Relaxed point defects in TaInIrLi (F-43m)

Each is one defect in a periodic cell, named by the atoms that it adds and removes. Nearby atoms may have rearranged, and its site needn't be the most stable one. Unless it was free, the lattice is the bulk crystal's, which may come from another functional.

One Ta vacancy (In13Ir13Li13Ta12, charge +1), relaxed in r2SCAN:
51
Lattice="9.4761 -3.1587 0 0 -9.4761 -3.1587 -3.1587 0 -9.4761" pbc="T T T"
Li 5.283 -11.6 -11.611
Li 1.593 -7.884 -11.055
Ir 4.735 -7.883 -11.052
Ir -1.552 -7.86 -11.02
Ta -0.03 -9.509 -9.521
In 3.179 -9.49 -9.488
Ta 6.268 -9.531 -9.505
In 6.334 -6.391 -9.454
In 0.014 -6.308 -9.46
Ta 3.171 -6.287 -9.51
In 3.085 -3.161 -9.472
Ta -0.046 -3.144 -9.437
Li -2.05 -1.085 -8.383
Ir 4.733 -11.045 -7.864
Li -1.577 -7.877 -7.892
Ir 1.596 -7.885 -7.916
Li 4.717 -7.901 -7.898
Ir -1.553 -4.78 -7.871
Ir 4.691 -4.792 -7.869
Li 1.573 -4.746 -7.875
Ir 1.561 -1.569 -7.879
In -0.004 -9.465 -6.39
Ta 3.171 -3.109 -6.354
In 6.299 -9.455 -6.329
Ta 3.142 -9.429 -6.297
In 3.114 -6.359 -6.271
Ta 0.045 -6.343 -6.285
Ta 6.37 -6.299 -6.345
In 6.313 -3.151 -6.273
In -0.019 -3.143 -6.332
Ir 7.865 -11.029 -4.761
Li 7.889 -7.891 -4.754
Li 4.733 -4.766 -4.769
Ir 1.593 -4.697 -4.764
Li 1.591 -1.574 -4.769
Li 4.747 -11.065 -4.75
Ir 4.776 -7.869 -4.749
Ir 7.891 -4.745 -4.741
Li 1.084 -8.389 -4.25
In 3.233 -9.455 -3.179
Ta 3.143 -6.33 -3.199
In 0.014 -6.245 -3.17
In 3.178 -3.18 -3.181
Ta 6.371 -9.495 -3.103
In 6.33 -6.292 -3.133
Ta 6.343 -3.202 -3.129
Ta -0.026 -3.126 -3.148
Li 1.587 -4.756 -1.58
Ir 4.695 -4.741 -1.574
Ir 1.61 -1.598 -1.611
Li 8.357 -4.303 -1.127

One Ta vacancy (In13Ir13Li13Ta12, charge -1, atomic moments summing to 1.4 μB), relaxed in r2SCAN:
51
Lattice="9.4761 -3.1587 0 0 -9.4761 -3.1587 -3.1587 0 -9.4761" pbc="T T T"
Li 5.309 -11.625 -11.638
Li 1.595 -7.896 -11.056
Ir 4.743 -7.887 -11.05
Ir -1.52 -7.833 -10.995
Ta -0.023 -9.499 -9.52
In 3.189 -9.5 -9.499
Ta 6.29 -9.535 -9.507
In 6.339 -6.371 -9.467
Ta 3.177 -6.289 -9.502
In 3.112 -3.155 -9.474
In 0.034 -6.292 -9.445
Ta -0.039 -3.131 -9.436
Li -2.097 -1.051 -8.422
Ir 4.735 -11.051 -7.868
Li -1.574 -7.884 -7.893
Ir 1.597 -7.9 -7.917
Li 4.717 -7.888 -7.908
Ir -1.563 -4.759 -7.877
Li 1.581 -4.745 -7.872
Ir 1.568 -1.567 -7.889
Ir 4.659 -4.82 -7.836
In 0.012 -9.472 -6.371
Ta 3.176 -3.132 -6.363
Ta 3.141 -9.432 -6.305
In 6.29 -9.438 -6.343
Ta 0.039 -6.341 -6.289
Ta 6.352 -6.289 -6.344
In 6.314 -3.158 -6.297
In -0.026 -3.129 -6.339
In 3.096 -6.373 -6.247
Li 4.753 -11.063 -4.762
Ir 7.847 -11.004 -4.797
Li 7.885 -7.884 -4.761
Li 4.732 -4.777 -4.758
Ir 1.572 -4.689 -4.753
Li 1.597 -1.586 -4.769
Ir 4.773 -7.87 -4.731
Ir 7.891 -4.733 -4.727
Li 1.021 -8.436 -4.169
In 3.214 -9.466 -3.186
In 0.011 -6.268 -3.17
Ta 3.139 -6.334 -3.177
In 3.185 -3.188 -3.192
Ta 6.375 -9.499 -3.128
In 6.335 -6.291 -3.125
Ta 6.341 -3.187 -3.134
Ta -0.024 -3.125 -3.148
Li 1.594 -4.754 -1.577
Ir 4.709 -4.729 -1.575
Ir 1.633 -1.613 -1.629
Li 8.349 -4.293 -1.112

One Ta vacancy (In13Ir13Li13Ta12, charge -2, atomic moments summing to 0.7 μB), loosely relaxed in r2SCAN:
51
Lattice="9.4761 -3.1587 0 0 -9.4761 -3.1587 -3.1587 0 -9.4761" pbc="T T T"
Li 5.327 -11.618 -11.645
Li 1.594 -7.905 -11.06
Ir 4.744 -7.885 -11.054
Ir -1.495 -7.817 -10.973
Ta -0.02 -9.49 -9.511
In 3.193 -9.502 -9.503
Ta 6.306 -9.542 -9.508
In 6.333 -6.369 -9.47
Ta 3.174 -6.293 -9.509
In 3.127 -3.156 -9.469
In 0.044 -6.285 -9.432
Ta -0.034 -3.124 -9.437
Li -2.099 -1.043 -8.428
Ir 4.736 -11.054 -7.869
Li -1.575 -7.895 -7.891
Ir 1.598 -7.91 -7.909
Li 4.715 -7.886 -7.913
Ir -1.565 -4.742 -7.876
Li 1.582 -4.742 -7.871
Ir 1.575 -1.565 -7.898
Ir 4.652 -4.826 -7.833
In 0.021 -9.479 -6.353
Ta 3.174 -3.136 -6.364
Ta 3.142 -9.441 -6.307
In 6.284 -9.431 -6.348
Ta 0.025 -6.345 -6.289
Ta 6.346 -6.281 -6.345
In 6.308 -3.169 -6.302
In -0.028 -3.122 -6.341
In 3.085 -6.376 -6.245
Li 4.756 -11.066 -4.765
Ir 7.835 -10.991 -4.818
Li 7.88 -7.881 -4.765
Li 4.727 -4.781 -4.759
Ir 1.571 -4.682 -4.752
Li 1.593 -1.592 -4.767
Ir 4.769 -7.861 -4.729
Ir 7.894 -4.728 -4.723
Li 1.009 -8.432 -4.148
In 3.203 -9.471 -3.196
In 0.011 -6.284 -3.173
Ta 3.134 -6.342 -3.167
In 3.187 -3.192 -3.194
Ta -0.032 -3.132 -3.151
Ta 6.374 -9.507 -3.144
In 6.333 -6.289 -3.126
Ta 6.337 -3.187 -3.134
Li 1.596 -4.753 -1.575
Ir 4.718 -4.721 -1.572
Ir 1.642 -1.625 -1.631
Li 8.354 -4.282 -1.106

One Ir vacancy (In13Ir12Li13Ta13, charge -1, atomic moments summing to 1.4 μB), relaxed in r2SCAN:
51
Lattice="9.4761 -3.1587 0 0 -9.4761 -3.1587 -3.1587 0 -9.4761" pbc="T T T"
Li 4.681 -11.056 -11.061
Li 1.653 -7.922 -11.064
Ir 4.741 -7.892 -11.079
In -0.148 -6.477 -9.634
Ta -0.012 -9.481 -9.49
In 3.163 -9.481 -9.47
Ta 6.334 -9.481 -9.496
Ta 3.157 -6.314 -9.473
In 6.313 -6.317 -9.48
Ta 0.012 -3.157 -9.48
In 3.171 -3.167 -9.473
Li 1.517 -4.804 -7.964
Ir 4.742 -11.078 -7.898
Ir 1.587 -7.86 -7.9
Li 4.729 -7.9 -7.893
Ir -1.556 -4.736 -7.905
Ir 4.754 -4.729 -7.864
Li -1.58 -1.653 -7.911
Ir 1.575 -1.567 -7.92
Li -1.57 -7.895 -7.84
In 6.478 -3.002 -6.474
In 0.013 -9.48 -6.329
Ta 3.167 -9.488 -6.309
In 6.321 -9.475 -6.327
Ta 0.008 -6.307 -6.32
In 3.168 -6.306 -6.308
Ta 6.331 -6.326 -6.309
In 0.007 -3.158 -6.323
Ta 3.157 -3.169 -6.329
Li 1.59 -7.893 -4.809
Li 4.817 -4.667 -4.817
Li 4.692 -11.011 -4.677
Ir 7.906 -11.04 -4.733
Li 7.956 -7.971 -4.69
Ir 4.733 -7.918 -4.736
Ir 1.554 -4.733 -4.732
Ir 7.882 -4.726 -4.741
Li 1.595 -1.602 -4.732
Ta 0.011 -9.462 -3.162
Ta 6.323 -9.479 -3.171
Ta 3.178 -6.323 -3.154
In 6.317 -6.318 -3.173
Ta -0.003 -3.168 -3.168
In 3.174 -3.176 -3.165
Ta 6.317 -3.147 -3.155
In 3.001 -9.325 -3.014
In 0.164 -6.473 -3.01
Li 7.898 -4.753 -1.605
Li 1.583 -4.676 -1.591
Ir 4.745 -4.74 -1.558
Ir 1.601 -1.575 -1.583

One Ir vacancy (In13Ir12Li13Ta13, charge -3), loosely relaxed in r2SCAN:
51
Lattice="9.4761 -3.1587 0 0 -9.4761 -3.1587 -3.1587 0 -9.4761" pbc="T T T"
Ta -3.105 -9.426 -12.607
Li 4.676 -11.057 -11.062
Li 1.663 -7.922 -11.061
Ir 4.738 -7.886 -11.085
In -0.146 -6.482 -9.625
In 3.159 -9.484 -9.475
Ta 6.37 -9.518 -9.539
Ta -0.051 -9.447 -9.541
Ta 3.161 -6.311 -9.462
In 6.305 -6.316 -9.471
Ta 0.018 -3.156 -9.481
In 3.19 -3.171 -9.473
Li 1.523 -4.794 -7.953
Ir 4.731 -11.082 -7.893
Li 4.742 -7.92 -7.909
Ir 1.612 -7.847 -7.894
Ir -1.539 -4.729 -7.897
Li -1.578 -1.663 -7.92
Ir 1.576 -1.577 -7.934
Li -1.57 -7.903 -7.837
Ir 4.736 -4.742 -7.84
In 6.477 -3.006 -6.477
In 0.021 -9.478 -6.339
Ta 3.169 -9.493 -6.301
In 6.323 -9.471 -6.35
Ta 0.007 -6.302 -6.325
In 3.168 -6.308 -6.281
Ta 6.323 -6.317 -6.303
Ta 3.164 -3.169 -6.32
In 0.007 -3.14 -6.32
Ir 7.896 -11.033 -4.753
Li 1.589 -7.893 -4.817
Li 4.792 -4.689 -4.786
Li 1.576 -1.579 -4.75
Li 4.702 -11.013 -4.679
Li 7.947 -7.967 -4.702
Ir 4.747 -7.935 -4.744
Ir 1.539 -4.718 -4.737
Ir 7.873 -4.734 -4.726
Ta 6.328 -9.48 -3.178
In 6.304 -6.317 -3.167
Ta -0.007 -3.171 -3.17
In 3.166 -3.182 -3.166
Ta 6.315 -3.152 -3.161
Ta 3.137 -6.358 -3.101
In 3.007 -9.324 -3.022
In 0.164 -6.475 -3.015
Li 1.576 -4.667 -1.585
Ir 4.751 -4.724 -1.553
Li 7.922 -4.741 -1.597
Ir 1.6 -1.582 -1.59

One Ir vacancy (In13Ir12Li13Ta13, charge -2, atomic moments summing to 0.7 μB), loosely relaxed in r2SCAN:
51
Lattice="9.4761 -3.1587 0 0 -9.4761 -3.1587 -3.1587 0 -9.4761" pbc="T T T"
Ta -3.143 -9.441 -12.612
Li 4.678 -11.053 -11.059
Li 1.656 -7.931 -11.062
Ir 4.748 -7.902 -11.078
In -0.15 -6.479 -9.636
Ta -0.031 -9.463 -9.516
In 3.16 -9.483 -9.468
Ta 6.347 -9.492 -9.524
Ta 3.159 -6.313 -9.467
In 6.311 -6.314 -9.479
Ta 0.012 -3.159 -9.481
In 3.174 -3.17 -9.474
Li 1.514 -4.803 -7.958
Ir 4.733 -11.085 -7.896
Ir 1.6 -7.851 -7.902
Li 4.733 -7.908 -7.894
Ir -1.551 -4.726 -7.899
Ir 4.751 -4.728 -7.855
Li -1.585 -1.654 -7.914
Ir 1.574 -1.562 -7.931
Li -1.568 -7.894 -7.837
In 6.479 -2.997 -6.477
In 0.02 -9.479 -6.333
Ta 3.169 -9.492 -6.299
In 6.319 -9.474 -6.339
Ta 0.006 -6.303 -6.322
In 3.169 -6.303 -6.294
Ta 6.328 -6.327 -6.305
Ta 3.158 -3.169 -6.327
In 0.007 -3.142 -6.327
Li 1.589 -7.894 -4.812
Li 4.809 -4.673 -4.813
Li 4.694 -11.014 -4.673
Ir 7.898 -11.039 -4.74
Li 7.958 -7.971 -4.695
Ir 4.74 -7.926 -4.733
Ir 1.541 -4.714 -4.744
Ir 7.878 -4.735 -4.733
Li 1.592 -1.592 -4.731
Ta 6.327 -9.482 -3.175
In 6.317 -6.323 -3.166
Ta -0.003 -3.168 -3.172
In 3.174 -3.187 -3.167
Ta 6.317 -3.15 -3.16
Ta 3.174 -6.346 -3.12
In 2.993 -9.322 -3.011
In 0.171 -6.473 -3.017
Li 1.579 -4.673 -1.595
Ir 4.747 -4.743 -1.554
Li 7.914 -4.747 -1.608
Ir 1.605 -1.588 -1.593

One Ir vacancy (In13Ir12Li13Ta13, charge -4, atomic moments summing to 0.8 μB), loosely relaxed in r2SCAN:
51
Lattice="9.4761 -3.1587 0 0 -9.4761 -3.1587 -3.1587 0 -9.4761" pbc="T T T"
Li 1.657 -7.922 -11.084
Ir 4.735 -7.889 -11.082
Li 4.683 -11.048 -11.044
In -0.157 -6.499 -9.674
In 3.149 -9.485 -9.474
Ta 6.372 -9.514 -9.538
Ta -0.04 -9.441 -9.549
Ta 3.159 -6.314 -9.458
In 6.304 -6.319 -9.468
Ta 0.015 -3.151 -9.477
In 3.2 -3.16 -9.452
Li 1.512 -4.804 -7.958
Ir 4.717 -11.094 -7.889
Li 4.738 -7.929 -7.911
Ir 1.604 -7.845 -7.89
Ir -1.534 -4.735 -7.901
Li -1.583 -1.654 -7.923
Ir 1.562 -1.57 -7.938
Li -1.562 -7.905 -7.845
Ir 4.728 -4.757 -7.825
In 6.48 -3.01 -6.473
In 6.325 -9.486 -6.359
In 0.015 -9.482 -6.341
Ta 3.166 -9.498 -6.302
Ta 0.004 -6.303 -6.33
In 3.17 -6.315 -6.279
Ta 6.322 -6.328 -6.3
Ta 3.16 -3.172 -6.314
In -0.004 -3.132 -6.32
Ir 4.762 -7.964 -4.755
Li 1.582 -7.888 -4.819
Li 4.805 -4.68 -4.784
Li 4.691 -11.002 -4.66
Ir 7.902 -11.031 -4.748
Li 7.956 -7.988 -4.691
Ir 1.527 -4.706 -4.746
Ir 7.854 -4.749 -4.708
Li 1.566 -1.585 -4.746
Ta 6.331 -9.486 -3.173
Ta 3.214 -6.274 -3.198
In 6.297 -6.324 -3.162
Ta -0.011 -3.176 -3.171
In 3.171 -3.181 -3.158
Ta 6.313 -3.153 -3.154
Ta 0.044 -9.43 -3.142
In 2.97 -9.272 -3.003
In 0.209 -6.499 -2.989
Li 7.916 -4.753 -1.593
Li 1.581 -4.668 -1.591
Ir 1.596 -1.583 -1.588
Ir 4.775 -4.701 -1.523

One interstitial Ta atom (In13Ir13Li13Ta14, charge +1), loosely relaxed in r2SCAN:
53
Lattice="9.4761 -3.1587 0 0 -9.4761 -3.1587 -3.1587 0 -9.4761" pbc="T T T"
Li 5.226 -10.653 -11.416
Li 1.425 -7.883 -11.088
Ir -1.608 -7.83 -11.059
Ir 4.815 -8.025 -10.956
In 3.037 -3.204 -9.63
Ta -0.048 -9.486 -9.453
In 6.257 -6.325 -9.45
Ta 6.22 -3.161 -9.471
Ta 6.281 -9.507 -9.409
In 3.037 -9.31 -9.425
In -0.033 -6.265 -9.439
Ta 3.086 -6.299 -9.416
Ta -0.071 -3.171 -9.405
Ir 1.403 -1.492 -7.976
Ir 1.456 -7.892 -7.865
Li 4.741 -7.944 -7.886
Ir 4.635 -4.778 -7.905
Ir -1.665 -4.729 -7.85
Li -1.632 -1.587 -7.93
Ir 4.659 -11.034 -7.812
Li -1.563 -7.878 -7.831
Li 1.823 -4.43 -7.499
Ta 3.718 -2.361 -7.078
In -0.057 -9.524 -6.335
Ta 3.07 -9.513 -6.304
In 6.266 -9.493 -6.266
In 3.068 -6.512 -6.305
Ta -0.056 -6.268 -6.322
Ta 6.238 -6.334 -6.299
In -0.092 -3.122 -6.306
In 6.416 -3.133 -6.341
Ta 3.901 -4.052 -5.404
Li 1.826 -1.92 -5.021
Li 7.824 -7.919 -4.768
Ir 7.865 -11.066 -4.712
Li 4.647 -10.987 -4.694
Li 1.439 -7.944 -4.746
Ir 4.741 -7.891 -4.681
Ir 7.766 -4.783 -4.666
Ir 1.464 -4.731 -4.718
Li 5.215 -5.312 -4.169
In 0.041 -6.228 -3.277
In 3.039 -9.408 -3.189
Ta 3.097 -6.289 -3.177
Ta -0.025 -3.151 -3.173
Ta 6.249 -3.162 -3.16
Ta 6.278 -9.548 -3.105
In 6.464 -6.567 -2.945
In 3.041 -3.145 -2.933
Ir 4.73 -4.82 -1.633
Li 7.869 -4.763 -1.59
Li 1.466 -4.796 -1.503
Ir 1.475 -1.55 -1.528

One interstitial Ta atom (In13Ir13Li13Ta14, charge +3), loosely relaxed in r2SCAN:
53
Lattice="9.4761 -3.1587 0 0 -9.4761 -3.1587 -3.1587 0 -9.4761" pbc="T T T"
Li 4.808 -10.971 -11.074
Li 1.486 -7.897 -11.091
Ir -1.592 -7.836 -11.09
Ir 4.89 -8.03 -10.881
In 3.104 -9.454 -9.483
Ta -0.046 -9.434 -9.502
In -0.03 -6.291 -9.492
Ta -0.06 -3.122 -9.473
In 3.112 -3.137 -9.528
Ta 6.338 -9.488 -9.412
Ta 3.142 -6.299 -9.446
In 6.293 -6.259 -9.44
Li -1.575 -1.521 -7.972
Ir 1.381 -1.424 -8.048
Ir 4.674 -11.075 -7.88
Li -1.57 -7.878 -7.862
Ir 1.513 -7.892 -7.913
Li 4.752 -7.912 -7.949
Li 1.498 -4.783 -7.941
Ir -1.604 -4.712 -7.877
Ir 4.671 -4.683 -7.883
Ta 2.869 -2.899 -6.608
In 3.076 -6.429 -6.381
In 6.426 -3.088 -6.39
In -0.06 -9.462 -6.341
In 6.257 -9.454 -6.326
Ta 3.119 -9.446 -6.346
Ta -0.058 -6.288 -6.335
Ta 6.295 -6.285 -6.347
In -0.077 -3.107 -6.323
Ta 4.252 -4.236 -5.164
Ir 7.847 -11.022 -4.759
Li 1.474 -7.886 -4.785
Li 7.852 -7.896 -4.818
Ir 1.569 -4.668 -4.775
Li 4.688 -11.003 -4.725
Ir 4.771 -7.798 -4.71
Ir 7.801 -4.771 -4.674
Li 1.516 -1.552 -4.693
Li 5.435 -5.44 -3.973
In 3.06 -9.363 -3.273
Ta 9.415 -12.598 -3.193
Ta 6.278 -9.498 -3.183
In -0.013 -6.283 -3.219
Ta 3.102 -6.286 -3.164
Ta -0.004 -3.16 -3.155
Ta 6.293 -3.124 -3.151
In 3.059 -3.096 -2.98
In 6.59 -6.635 -2.875
Ir 4.762 -4.782 -1.61
Li 7.87 -4.703 -1.597
Ir 1.489 -1.524 -1.581
Li 1.485 -4.769 -1.511

One interstitial Ta atom (In13Ir13Li13Ta14, charge +5), loosely relaxed in r2SCAN:
53
Lattice="9.4761 -3.1587 0 0 -9.4761 -3.1587 -3.1587 0 -9.4761" pbc="T T T"
Li 4.838 -10.923 -11.121
Ir -1.58 -7.866 -11.082
Li 1.442 -7.972 -11.009
Ir 4.889 -8.031 -10.903
In 3.1 -3.149 -9.575
Ta -0.063 -9.452 -9.463
In 3.099 -9.424 -9.47
In -0.022 -6.276 -9.503
In 6.277 -6.263 -9.454
Ta -0.062 -3.13 -9.483
Ta 6.346 -9.491 -9.436
Ta 3.119 -6.291 -9.421
Li 4.755 -7.937 -7.967
Li -1.581 -1.507 -7.961
Ir 1.473 -1.505 -7.97
Ir 4.644 -11.058 -7.892
Li -1.563 -7.86 -7.879
Ir 1.495 -7.878 -7.902
Li 1.493 -4.754 -7.889
Ir -1.6 -4.706 -7.898
Ir 4.628 -4.67 -7.906
Ta 3.011 -2.919 -6.605
In 3.083 -6.437 -6.389
Ta 6.302 -6.291 -6.416
In 6.354 -3.106 -6.376
In -0.063 -9.451 -6.324
Ta 3.109 -9.437 -6.344
In 6.259 -9.447 -6.343
Ta -0.069 -6.278 -6.324
In -0.071 -3.124 -6.325
Ta 4.166 -4.313 -5.011
Li 1.49 -7.897 -4.759
Li 7.799 -7.833 -4.775
Ir 1.583 -4.647 -4.785
Li 4.707 -10.989 -4.747
Ir 7.839 -11.001 -4.747
Ir 4.765 -7.8 -4.714
Ir 7.837 -4.75 -4.704
Li 1.531 -1.575 -4.722
Li 5.663 -5.466 -4.161
Ta 9.409 -12.592 -3.186
Ta 6.289 -9.495 -3.193
In 3.107 -9.415 -3.232
In 0.012 -6.268 -3.232
Ta 3.14 -6.335 -3.152
Ta -0.046 -3.147 -3.163
Ta 6.29 -3.094 -3.166
In 3.011 -3.03 -2.955
In 6.442 -6.661 -2.758
Ir 4.735 -4.741 -1.693
Li 1.49 -4.76 -1.552
Li 7.852 -4.711 -1.618
Ir 1.474 -1.495 -1.545

One interstitial Ta atom (In13Ir13Li13Ta14, charge -1), loosely relaxed in r2SCAN:
53
Lattice="9.4761 -3.1587 0 0 -9.4761 -3.1587 -3.1587 0 -9.4761" pbc="T T T"
Li 5.111 -10.731 -11.324
Li 1.432 -7.891 -11.094
Ir 4.82 -7.989 -10.972
Ir -1.627 -7.847 -11.03
In 3.08 -3.181 -9.607
Ta -0.062 -9.473 -9.459
In 6.309 -6.333 -9.478
Ta 6.215 -3.169 -9.477
Ta 6.29 -9.484 -9.408
In 3.068 -9.308 -9.444
In -0.029 -6.274 -9.443
Ta 3.108 -6.3 -9.433
Ta -0.051 -3.169 -9.411
Ir 4.717 -4.828 -7.965
Ir 1.374 -1.466 -7.983
Ir 1.46 -7.895 -7.881
Li 4.761 -7.922 -7.9
Ir -1.627 -4.716 -7.856
Li -1.633 -1.588 -7.915
Ir 4.718 -10.948 -7.788
Li -1.587 -7.889 -7.837
Li 1.811 -4.534 -7.562
Ta 3.53 -2.44 -6.955
In -0.061 -9.531 -6.352
Ta 3.091 -9.5 -6.306
In 6.302 -9.456 -6.263
In 3.091 -6.528 -6.314
Ta -0.05 -6.287 -6.318
Ta 6.233 -6.318 -6.297
In -0.045 -3.121 -6.299
In 6.358 -3.126 -6.341
Ta 3.85 -4.066 -5.416
Li 1.793 -1.844 -4.91
Li 1.436 -7.941 -4.757
Li 7.864 -7.898 -4.775
Ir 7.871 -11.058 -4.746
Li 4.662 -10.977 -4.686
Ir 4.749 -7.909 -4.673
Ir 1.423 -4.766 -4.689
Ir 7.759 -4.783 -4.692
Li 5.196 -5.25 -4.175
In 3.02 -9.387 -3.198
In 0.01 -6.292 -3.227
Ta 3.113 -6.276 -3.195
Ta -0.025 -3.156 -3.173
Ta 6.226 -3.158 -3.171
Ta 6.292 -9.536 -3.127
In 6.45 -6.548 -2.972
In 3.084 -3.154 -2.942
Ir 4.742 -4.826 -1.594
Li 7.861 -4.759 -1.599
Ir 1.496 -1.543 -1.553
Li 1.488 -4.804 -1.536

One interstitial Ta atom (In13Ir13Li13Ta14, charge -3), loosely relaxed in r2SCAN:
53
Lattice="9.4761 -3.1587 0 0 -9.4761 -3.1587 -3.1587 0 -9.4761" pbc="T T T"
Li 5.2 -10.618 -11.265
Li 1.424 -7.912 -11.085
Ir 4.836 -7.991 -10.976
Ir -1.607 -7.823 -11.027
In 3.05 -3.19 -9.66
In 6.298 -6.324 -9.459
Ta -0.061 -9.494 -9.44
Ta 6.29 -9.481 -9.387
In 3.074 -9.326 -9.441
In -0.027 -6.278 -9.433
Ta 3.087 -6.315 -9.443
Ta -0.069 -3.177 -9.41
Ta 6.149 -3.125 -9.427
Ir 4.638 -4.855 -8.01
Ir 1.389 -1.481 -7.992
Ir 1.466 -7.901 -7.889
Li 4.762 -7.897 -7.875
Ir -1.629 -4.731 -7.872
Li -1.656 -1.589 -7.925
Ir 4.699 -10.949 -7.789
Li -1.585 -7.897 -7.826
Li 1.84 -4.478 -7.537
Ta 3.628 -2.433 -7.077
In -0.033 -9.527 -6.332
Ta 3.085 -9.511 -6.293
In 6.287 -9.447 -6.255
In 3.085 -6.528 -6.302
Ta -0.047 -6.284 -6.325
In -0.065 -3.127 -6.315
In 6.362 -3.147 -6.339
Ta 6.177 -6.254 -6.227
Ta 3.838 -4.047 -5.442
Li 1.855 -1.91 -5.01
Ir 7.883 -11.05 -4.759
Li 7.854 -7.892 -4.785
Li 4.659 -10.995 -4.698
Li 1.443 -7.964 -4.735
Ir 1.423 -4.754 -4.696
Ir 7.828 -4.789 -4.661
Ir 4.741 -7.911 -4.645
Li 5.161 -5.265 -4.161
In 0.018 -6.28 -3.257
In 3.014 -9.396 -3.176
Ta 3.101 -6.286 -3.182
Ta 6.207 -3.186 -3.221
Ta -0.008 -3.148 -3.165
Ta 6.294 -9.559 -3.106
In 6.46 -6.548 -2.97
In 3.076 -3.151 -2.952
Ir 4.714 -4.846 -1.616
Li 7.875 -4.752 -1.593
Li 1.475 -4.807 -1.524
Ir 1.506 -1.548 -1.531

One interstitial Ta atom (In13Ir13Li13Ta14, charge +2, atomic moments summing to 0.8 μB), loosely relaxed in r2SCAN:
53
Lattice="9.4761 -3.1587 0 0 -9.4761 -3.1587 -3.1587 0 -9.4761" pbc="T T T"
Li 4.799 -10.973 -11.068
Li 1.472 -7.897 -11.095
Ir -1.587 -7.835 -11.083
Ir 4.895 -8.026 -10.875
In 3.093 -9.458 -9.496
Ta -0.042 -9.435 -9.5
In -0.028 -6.291 -9.492
Ta -0.057 -3.123 -9.478
In 3.105 -3.141 -9.534
Ta 6.337 -9.481 -9.408
Ta 3.134 -6.295 -9.441
In 6.298 -6.259 -9.44
Li -1.584 -1.527 -7.966
Ir 1.39 -1.437 -8.043
Ir 4.667 -11.02 -7.878
Li -1.564 -7.876 -7.859
Ir 1.514 -7.888 -7.919
Li 4.742 -7.914 -7.948
Li 1.486 -4.771 -7.94
Ir -1.594 -4.71 -7.879
Ir 4.672 -4.681 -7.898
Ta 2.889 -2.935 -6.581
In 3.077 -6.405 -6.376
In 6.427 -3.081 -6.392
In -0.068 -9.46 -6.346
In 6.271 -9.458 -6.324
Ta 3.12 -9.437 -6.348
Ta -0.05 -6.281 -6.327
Ta 6.276 -6.284 -6.342
In -0.075 -3.102 -6.328
Ta 4.311 -4.229 -5.12
Li 1.476 -7.889 -4.785
Li 7.857 -7.894 -4.816
Ir 1.552 -4.668 -4.777
Li 4.687 -10.995 -4.736
Ir 7.862 -11.015 -4.748
Ir 4.768 -7.827 -4.71
Ir 7.8 -4.783 -4.68
Li 1.518 -1.546 -4.701
Li 5.451 -5.464 -3.972
In 3.057 -9.371 -3.262
Ta 9.409 -12.596 -3.195
Ta 6.277 -9.508 -3.183
In -0.01 -6.284 -3.207
Ta 3.103 -6.283 -3.187
Ta -0.005 -3.154 -3.158
Ta 6.269 -3.139 -3.17
In 3.048 -3.088 -2.993
In 6.587 -6.654 -2.866
Ir 4.748 -4.786 -1.623
Li 7.863 -4.702 -1.601
Ir 1.489 -1.519 -1.582
Li 1.493 -4.774 -1.523

One interstitial Ta atom (In13Ir13Li13Ta14, charge +4, atomic moments summing to 0.9 μB), loosely relaxed in r2SCAN:
53
Lattice="9.4761 -3.1587 0 0 -9.4761 -3.1587 -3.1587 0 -9.4761" pbc="T T T"
Li 4.804 -10.969 -11.08
Li 1.486 -7.899 -11.084
Ir -1.583 -7.844 -11.093
Ir 4.897 -8.033 -10.879
Ta -0.048 -9.431 -9.494
In 3.101 -9.44 -9.481
In -0.029 -6.286 -9.497
Ta -0.064 -3.124 -9.479
In 3.108 -3.136 -9.544
Ta 6.337 -9.487 -9.417
Ta 3.132 -6.292 -9.447
In 6.284 -6.253 -9.439
Li 4.748 -7.911 -7.955
Li -1.577 -1.521 -7.971
Ir 1.432 -1.469 -8.005
Ir 4.658 -11.074 -7.895
Li -1.57 -7.868 -7.862
Ir 1.505 -7.888 -7.911
Li 1.487 -4.774 -7.937
Ir -1.606 -4.708 -7.884
Ir 4.648 -4.665 -7.888
Ta 2.895 -2.926 -6.586
In 3.073 -6.425 -6.384
Ta 6.292 -6.286 -6.355
In 6.42 -3.087 -6.396
In -0.061 -9.46 -6.337
In 6.25 -9.451 -6.334
Ta 3.116 -9.441 -6.347
Ta -0.059 -6.284 -6.335
In -0.092 -3.103 -6.324
Ta 4.274 -4.267 -5.13
Ir 7.845 -11.015 -4.76
Li 1.484 -7.892 -4.777
Li 7.848 -7.892 -4.814
Ir 1.566 -4.651 -4.793
Li 4.687 -11.003 -4.735
Ir 4.761 -7.793 -4.709
Ir 7.788 -4.764 -4.676
Li 1.516 -1.548 -4.701
Li 5.462 -5.461 -3.967
In 3.084 -9.39 -3.251
Ta 9.416 -12.596 -3.195
Ta 6.281 -9.499 -3.186
In -0.007 -6.28 -3.222
Ta 3.098 -6.298 -3.163
Ta -0.005 -3.156 -3.157
Ta 6.299 -3.113 -3.148
In 3.048 -3.088 -2.985
In 6.596 -6.65 -2.859
Ir 4.755 -4.772 -1.637
Li 7.87 -4.705 -1.601
Ir 1.493 -1.52 -1.575
Li 1.483 -4.765 -1.518
